Relaxed structures: P-3m1 SnS2(0001) on R-3 MgPSe3(0001)

3 cells of SnS2(0001) on 1 of MgPSe3(0001), with [01-10] along [1-210]; the film is strained by +0.7% and +0.7% in the plane and −0.5% along its normal. The learned potential PET-MAD placed the film on the substrate, for up to three pairs of terminations. DFT then relaxed up to 6 Å on each side of the interface, with the rest of the substrate held and the rest of the film rigid, and the same atoms of each slab alone.

The interface (6 Mg, 6 P, 24 S, 18 Se and 12 Sn atoms), relaxed in r2SCAN+rVV10:
66
Lattice="6.3918 0 0 -3.1959 5.5354 0 0 0 53.76" pbc="T T F"
Se 4.251 0.018 6.609
Se 1.085 1.837 6.608
Se 4.244 3.675 6.609
P 3.195 1.844 7.211
Mg 6.388 0.001 8.332
Mg -0.004 3.691 8.315
P 3.195 1.847 9.424
Se 2.148 0.017 10.03
Se 5.304 1.856 10.033
Se 2.131 3.669 10.029
Se 1.035 1.837 13.317
Se -2.122 3.72 13.317
Se 1.087 5.513 13.317
P 0 0 13.921
Mg 3.196 1.845 15.003
Mg 0 3.69 15.053
P 0 0 16.136
Se 2.109 0.022 16.74
Se 5.318 1.815 16.74
Se 2.161 3.698 16.74
Se 1.074 1.868 20.01
Se -2.1 3.677 20.011
Se 1.054 5.523 20.008
P 0.01 3.69 20.613
Mg 3.206 1.844 21.73
Mg -3.186 5.535 21.71
P 0.011 3.69 22.832
Se -1.038 1.859 23.431
Se 2.122 3.695 23.43
Se -1.051 5.515 23.432
S 4.289 0.005 26.583
S 1.093 1.847 26.586
S -2.106 3.694 26.584
Sn 2.158 0.004 28.038
Sn -1.04 1.848 28.038
Sn 2.159 3.694 28.038
S 0.027 0.004 29.493
S 3.221 1.849 29.493
S 0.028 3.693 29.488
S 4.291 0.005 32.487
S 1.095 1.85 32.487
S -2.101 3.695 32.487
Sn 2.158 0.006 33.942
Sn -1.038 1.851 33.942
Sn 2.158 3.696 33.942
S 0.025 0.005 35.396
S 3.221 1.851 35.396
S 0.025 3.696 35.396
S 4.291 0.005 38.385
S 1.095 1.85 38.385
S -2.101 3.695 38.385
Sn 2.158 0.006 39.84
Sn -1.038 1.851 39.84
Sn 2.158 3.696 39.84
S 0.025 0.005 41.295
S 3.221 1.851 41.295
S 0.025 3.696 41.295
S 4.288 0.011 44.28
S 1.092 1.856 44.28
S -2.104 3.701 44.28
Sn 2.158 0.012 45.734
Sn -1.038 1.857 45.734
Sn 2.158 3.702 45.734
S 0.025 0.012 47.19
S 3.221 1.857 47.19
S 0.025 3.702 47.19

The strained slab of P-3m1 SnS2(0001) alone (24 S and 12 Sn atoms), relaxed in r2SCAN+rVV10:
36
Lattice="6.3918 0 0 -3.1959 5.5354 0 0 0 33.6" pbc="T T F"
S 4.296 0.007 6.5
S 1.099 1.853 6.5
S -2.096 3.699 6.5
Sn 2.165 0.008 7.954
Sn -1.03 1.853 7.954
Sn 2.166 3.698 7.954
S 0.034 0.007 9.409
S 3.23 1.852 9.408
S 0.034 3.698 9.408
S 4.294 0.005 12.397
S 1.098 1.851 12.397
S -2.098 3.696 12.397
Sn 2.162 0.006 13.852
Sn -1.034 1.851 13.852
Sn 2.162 3.696 13.852
S 0.029 0.006 15.307
S 3.224 1.851 15.307
S 0.029 3.696 15.307
S 4.294 0.005 18.296
S 1.098 1.851 18.296
S -2.098 3.696 18.296
Sn 2.162 0.006 19.751
Sn -1.034 1.851 19.751
Sn 2.162 3.696 19.751
S 0.029 0.006 21.205
S 3.224 1.851 21.205
S 0.029 3.696 21.205
S 4.291 0.011 24.191
S 1.095 1.856 24.191
S -2.101 3.701 24.191
Sn 2.161 0.012 25.645
Sn -1.035 1.857 25.645
Sn 2.161 3.702 25.645
S 0.028 0.012 27.1
S 3.224 1.857 27.1
S 0.028 3.702 27.1
